Relaxed structures: bilayer GaNH3F3

The layers stand free in vacuum.

One layer alone (6 F, 2 Ga, 6 H and 2 N atoms), relaxed in r2SCAN+rVV10:
16
Lattice="4.7069 0 0 0 5.6999 0 0 0 25.92" pbc="T T F"
F 2.331 1.425 13.844
F 2.376 4.275 13.844
F 0 0 14.791
F 0 2.85 14.791
Ga 1.227 1.425 15.163
Ga 3.48 4.275 15.163
F 2.353 0 16.21
F 2.353 2.85 16.21
H 4.032 1.425 16.911
H 0.675 4.275 16.911
N 0.339 1.425 17.031
N 4.368 4.275 17.031
H 0.694 0.611 17.507
H 0.694 2.239 17.507
H 4.013 3.461 17.507
H 4.013 5.089 17.507
